Relaxed structures from a DFT study of gaseous TiI4; name: titanium tetraiodide

They can include metastable forms and fragments. An ion may have rearranged or come apart. Learned potentials proposed many of the starting structures.

The cation of TiI4 (4 I and 1 Ti atoms, charge +1, doublet), relaxed in ωB97X-D3(BJ):
5
pbc="F F F"
Ti 0.207 -0.103 0.138
I 0.695 -2.491 0.203
I -0.398 0.807 -2.171
I 1.756 1.283 1.415
I -2.259 0.504 0.415

The anion of TiI4 (4 I and 1 Ti atoms, charge -1, doublet), relaxed in ωB97X-D3(BJ):
5
pbc="F F F"
Ti -0.001 0 0
I 0.455 -2.564 0.048
I 0.363 0.776 -2.46
I 1.607 1.268 1.61
I -2.424 0.519 0.801
